Relaxed structures from a DFT study of these cases:
- interstitial B in Al3Sc (Pm-3m)
- a neutral Al vacancy in Al3Sc (Pm-3m)
- B trapped at a vacancy of Al in Al3Sc (Pm-3m)
- a neutral Sc vacancy in Al3Sc (Pm-3m)
- B trapped at a vacancy of Sc in Al3Sc (Pm-3m)
- B migration by the interstitial mechanism in Al3Sc (Pm-3m)

They can include metastable forms, forms that only their symmetry keeps from distorting, and reference structures, such as a clean host or a free molecule. Many lattices were held, and may come from another functional. Learned potentials proposed many of the starting structures, and made any amorphous part.

A free molecule (2 B and 6 H atoms), relaxed in r2SCAN:
8
pbc="F F F"
B 0.877 0 0
B -0.877 0 0
H 0 0 0.98
H 0 0 -0.98
H 1.454 1.038 0
H 1.454 -1.038 0
H -1.454 1.038 0
H -1.454 -1.038 0

A free molecule (2 B and 6 H atoms), relaxed in PBEsol:
8
pbc="F F F"
B 0.873 0 0
B -0.873 0 0
H 0 0 0.992
H 0 0 -0.992
H 1.46 1.047 0
H 1.46 -1.047 0
H -1.459 1.047 0
H -1.459 -1.047 0

A perfect crystal (B), loosely relaxed in r2SCAN with the lattice free:
{"group": "R-3m", "cell": {"a": 4.899, "c": 12.51}, "sites": [["B", "18h", 0.0592, 0.5296, 0.3091], ["B", "18h", 0.0963, 0.5482, 0.558]]}

A perfect crystal (B), loosely relaxed in PBEsol with the lattice free:
{"group": "R-3m", "cell": {"a": 4.876, "c": 12.496}, "sites": [["B", "18h", 0.0613, 0.5306, 0.309], ["B", "18h", 0.0955, 0.5477, 0.5583]]}

A perfect crystal (B), loosely relaxed in RPBE with the lattice free:
{"group": "R-3m", "cell": {"a": 4.926, "c": 12.619}, "sites": [["B", "18h", 0.0601, 0.5301, 0.3091], ["B", "18h", 0.0958, 0.5479, 0.5581]]}

A perfect crystal (B), loosely relaxed in r2SCAN+rVV10 with the lattice free:
{"group": "R-3m", "cell": {"a": 4.896, "c": 12.503}, "sites": [["B", "18h", 0.0595, 0.5298, 0.309], ["B", "18h", 0.0961, 0.5481, 0.558]]}

A supercell (81 Al, 1 B and 27 Sc atoms), relaxed in r2SCAN:
109
Lattice="12.2605 0 0 0 12.2605 0 0 0 12.2605" pbc="T T T"
Al 10.217 2.047 0.006
Sc 8.18 4.093 -0.001
Sc 12.254 4.093 -0.001
Al 2.039 6.13 0.006
Al 6.134 6.13 0.006
Sc 8.18 8.167 -0.001
Sc 12.254 8.167 -0.001
Al 10.217 10.213 0.006
Al 2.016 0 2.044
B 4.088 -0.001 2.045
Al 6.16 -0.001 2.044
Al 10.217 0 2.044
Al 0.021 2.052 2.044
Al 4.087 2.071 2.044
Al 8.152 2.052 2.044
Al 2.034 4.065 2.044
Al 6.139 4.065 2.044
Al 10.217 4.09 2.044
Al 4.086 6.13 2.044
Al 8.177 6.13 2.044
Al 12.257 6.13 2.043
Al 2.034 8.194 2.044
Al 6.139 8.194 2.044
Al 10.217 8.17 2.044
Al 0.021 10.208 2.044
Al 4.087 10.188 2.044
Al 8.153 10.207 2.044
Sc 8.179 0 4.094
Sc 12.256 0 4.094
Al 10.217 2.047 4.082
Al 2.022 2.064 4.13
Al 6.151 2.064 4.13
Sc 4.086 4.09 4.094
Sc 8.18 4.093 4.088
Sc 12.254 4.093 4.088
Al 2.039 6.13 4.082
Al 6.134 6.13 4.082
Al 10.217 6.13 4.089
Sc 4.086 8.169 4.094
Sc 8.18 8.167 4.088
Sc 12.254 8.167 4.088
Al 2.022 10.196 4.13
Al 6.151 10.196 4.13
Al 10.217 10.213 4.082
Sc 4.086 -0.001 4.261
Al 10.217 -0.001 6.135
Al 8.184 2.05 6.133
Al 12.249 2.049 6.133
Al 2.036 4.097 6.133
Al 6.136 4.097 6.133
Al 10.217 4.091 6.131
Al 4.086 6.13 6.135
Al 8.177 6.13 6.131
Al 12.255 6.13 6.131
Al 2.036 8.162 6.133
Al 6.136 8.163 6.133
Al 10.217 8.169 6.131
Al 8.184 10.21 6.133
Al 12.249 10.21 6.133
Al 2.006 -0.001 6.173
Al 6.168 0 6.173
Al 4.087 2.08 6.173
Al 4.087 10.179 6.173
Sc 4.086 0 8.175
Sc 8.192 0 8.174
Sc 12.242 0 8.174
Al 10.217 2.048 8.174
Al 2.034 2.051 8.174
Al 6.138 2.051 8.174
Sc 4.086 4.105 8.174
Sc 8.178 4.091 8.174
Sc 12.255 4.091 8.174
Al 2.038 6.13 8.174
Al 6.135 6.13 8.174
Al 10.217 6.13 8.174
Sc 4.086 8.155 8.174
Sc 8.178 8.169 8.174
Sc 12.255 8.169 8.174
Al 2.034 10.208 8.174
Al 6.138 10.208 8.174
Al 10.217 10.212 8.174
Al 2.006 0 10.176
Al 6.167 0 10.176
Al 10.217 0 10.213
Al 8.184 2.05 10.215
Al 12.249 2.05 10.215
Al 4.086 2.08 10.176
Al 2.036 4.097 10.215
Al 6.136 4.097 10.215
Al 10.217 4.091 10.217
Al 4.086 6.13 10.213
Al 8.178 6.13 10.217
Al 12.256 6.13 10.217
Al 2.036 8.163 10.215
Al 6.136 8.162 10.215
Al 10.217 8.169 10.217
Al 4.087 10.18 10.176
Al 8.184 10.21 10.215
Al 12.249 10.21 10.215
Sc 4.086 0 12.089
Al 2.022 2.064 12.218
Al 6.151 2.064 12.218
Al 2.022 10.196 12.218
Al 6.151 10.196 12.218
Sc 8.179 0 12.254
Sc 12.256 0 12.254
Sc 4.086 4.09 12.254
Al 10.217 6.13 12.258
Sc 4.086 8.169 12.254

A supercell (80 Al, 1 B and 27 Sc atoms), relaxed in r2SCAN:
108
Lattice="12.2605 0 0 0 12.2605 0 0 0 12.2605" pbc="T T T"
Sc 8.174 0.009 0
Sc 0.076 0.077 0.007
Sc 4.012 0.074 0.008
Al 6.105 2.043 0.013
Al 10.242 2.043 0.013
Sc 0.078 4.008 0.007
Sc 4.011 4.012 0.007
Sc 8.174 4.076 0
Al 2.044 6.105 0.013
Al 6.112 6.111 0.002
Al 10.237 6.11 0.002
Sc 0.01 8.174 0
Sc 4.077 8.174 0
Sc 8.175 8.174 0.004
Al 2.044 10.242 0.013
Al 6.112 10.236 0.003
Al 10.237 10.236 0.002
Al 8.174 2.043 2.046
Al 6.122 4.088 2.043
Al 10.227 4.087 2.043
Al -0.001 6.121 2.043
Al 4.089 6.121 2.043
Al 8.174 6.122 2.038
Al 2.044 8.173 2.046
Al 6.123 8.173 2.038
Al 10.226 8.173 2.037
Al -0.001 10.226 2.043
Al 4.088 10.225 2.043
Al 8.174 10.225 2.038
Al 6.122 12.259 2.043
Al 10.226 12.259 2.043
Al 2.044 0.001 2.077
Al 0.001 2.043 2.077
Al 4.087 2.043 2.077
Al 2.045 4.086 2.077
Al 2.044 2.043 4.12
Al 6.129 2.043 4.083
Al 10.22 2.043 4.083
Sc 4.09 4.089 4.099
Sc 8.174 4.088 4.087
Sc 12.259 4.089 4.099
Al 2.044 6.128 4.083
Al 6.131 6.13 4.084
Al 10.218 6.13 4.084
Sc 4.089 8.174 4.087
Sc 8.175 8.174 4.075
Sc 12.259 8.174 4.087
Al 2.044 10.219 4.083
Al 6.13 10.217 4.084
Al 10.218 10.217 4.084
Sc 4.09 12.258 4.099
Sc 8.174 12.258 4.087
Sc 12.259 12.258 4.099
Al 4.093 2.043 6.137
Al 8.174 2.043 6.137
Al 12.256 2.043 6.136
Al 2.044 4.092 6.136
Al 6.136 4.09 6.132
Al 10.212 4.09 6.131
Al 4.091 6.135 6.132
Al 8.174 6.132 6.139
Al 12.257 6.136 6.131
Al 2.044 8.174 6.137
Al 6.133 8.173 6.139
Al 10.216 8.173 6.139
Al 4.091 10.212 6.132
Al 8.174 10.215 6.139
Al 12.258 10.212 6.131
Al 2.044 12.255 6.137
Al 6.136 12.256 6.132
Al 10.213 12.257 6.131
Sc 8.175 0.005 8.189
Al 2.044 2.043 8.173
Al 6.125 2.043 8.178
Al 10.223 2.043 8.177
Sc 4.092 4.091 8.166
Sc 8.175 4.08 8.189
Sc 12.256 4.091 8.164
Al 2.044 6.125 8.177
Al 6.133 6.132 8.181
Al 10.216 6.132 8.181
Sc 0.006 8.174 8.189
Sc 4.081 8.174 8.189
Sc 8.175 8.174 8.191
Al 2.044 10.223 8.177
Al 6.133 10.215 8.182
Al 10.216 10.215 8.181
Sc 4.091 12.256 8.166
Sc 12.257 12.256 8.165
Al 6.104 0.012 10.235
Al 10.244 0.012 10.235
Al 2.043 0.093 10.211
Al 0.091 2.044 10.209
Al 3.99 2.044 10.212
Al 8.174 2.043 10.228
Al 2.043 3.997 10.209
Al 6.104 4.074 10.235
Al 10.245 4.074 10.235
Al 0.013 6.103 10.235
Al 4.075 6.104 10.235
Al 8.174 6.126 10.227
Al 2.044 8.173 10.228
Al 6.127 8.174 10.227
Al 10.222 8.174 10.227
Al 0.013 10.244 10.235
Al 4.075 10.243 10.235
Al 8.174 10.221 10.227
B 2.039 2.043 11.571

A supercell (81 Al, 1 B and 26 Sc atoms), relaxed in r2SCAN:
108
Lattice="12.2605 0 0 0 12.2605 0 0 0 12.2605" pbc="T T T"
Al 6.13 2.054 0.008
Al 2.054 6.13 0.008
Al 10.206 6.13 0.008
Al 6.13 10.206 0.007
B 0 0 1.657
Al 2.057 -0.001 1.989
Al 10.204 -0.001 1.989
Al 4.06 2.043 2.029
Al 8.201 2.043 2.029
Al 0 2.056 1.988
Al 2.043 4.059 2.029
Al 6.13 4.088 2.038
Al 10.217 4.059 2.029
Al 4.089 6.13 2.038
Al 8.171 6.13 2.038
Al 2.043 8.2 2.029
Al 6.13 8.171 2.038
Al 10.217 8.2 2.029
Al 0 10.203 1.989
Al 4.06 10.217 2.029
Al 8.201 10.217 2.029
Al 6.13 -0.001 2.051
Al 0 6.13 2.051
Sc 0 -0.001 4.128
Sc 4.082 -0.001 4.087
Sc 8.179 -0.001 4.087
Al 6.13 2.044 4.081
Al 2.053 2.052 4.109
Al 10.208 2.052 4.109
Sc 0 4.081 4.087
Sc 4.086 4.085 4.08
Sc 8.175 4.085 4.08
Al 2.045 6.13 4.081
Al 6.13 6.13 4.087
Al 10.216 6.13 4.081
Sc 0 8.178 4.087
Sc 4.086 8.174 4.08
Sc 8.175 8.174 4.08
Al 2.053 10.207 4.109
Al 6.13 10.215 4.081
Al 10.208 10.207 4.109
Al 2.054 -0.001 6.149
Al 6.13 -0.001 6.143
Al 10.207 -0.001 6.149
Al 4.088 2.043 6.131
Al 8.173 2.043 6.131
Al 0 2.053 6.149
Al 2.043 4.087 6.131
Al 6.13 4.085 6.131
Al 10.217 4.087 6.131
Al 0 6.13 6.143
Al 4.085 6.13 6.131
Al 8.175 6.13 6.131
Al 2.043 8.172 6.131
Al 6.13 8.175 6.131
Al 10.217 8.172 6.131
Al 0 10.206 6.149
Al 4.088 10.216 6.131
Al 8.173 10.216 6.131
Sc 0 -0.001 8.159
Sc 4.085 -0.001 8.181
Sc 8.175 -0.001 8.181
Al 2.032 2.032 8.19
Al 6.13 2.042 8.179
Al 10.228 2.032 8.19
Sc 0 4.085 8.181
Sc 4.077 4.076 8.178
Sc 8.184 4.076 8.178
Al 2.043 6.13 8.179
Al 6.13 6.13 8.17
Al 10.217 6.13 8.178
Sc 0 8.175 8.181
Sc 4.077 8.183 8.178
Sc 8.184 8.183 8.177
Al 2.032 10.228 8.19
Al 6.13 10.217 8.178
Al 10.228 10.227 8.19
Al 6.13 -0.001 10.208
Al 4.081 2.04 10.226
Al 8.18 2.04 10.226
Al 2.041 4.08 10.226
Al 6.13 4.086 10.21
Al 10.22 4.08 10.226
Al 0 6.13 10.208
Al 4.087 6.13 10.21
Al 8.174 6.13 10.21
Al 2.041 8.179 10.227
Al 6.13 8.173 10.21
Al 10.22 8.179 10.226
Al 4.081 10.219 10.226
Al 8.18 10.219 10.226
Al 1.988 -0.001 10.283
Al 10.273 -0.001 10.283
Al 0 1.987 10.283
Al 0 10.273 10.283
Al 1.987 1.987 12.234
Al 10.273 1.986 12.234
Al 6.13 6.13 12.247
Al 1.987 10.273 12.234
Al 10.274 10.273 12.234
Sc 4.123 -0.001 12.251
Sc 8.138 -0.001 12.251
Sc 0 4.122 12.251
Sc 4.093 4.093 12.255
Sc 8.167 4.093 12.255
Sc 0 8.137 12.251
Sc 4.093 8.166 12.255
Sc 8.167 8.166 12.255
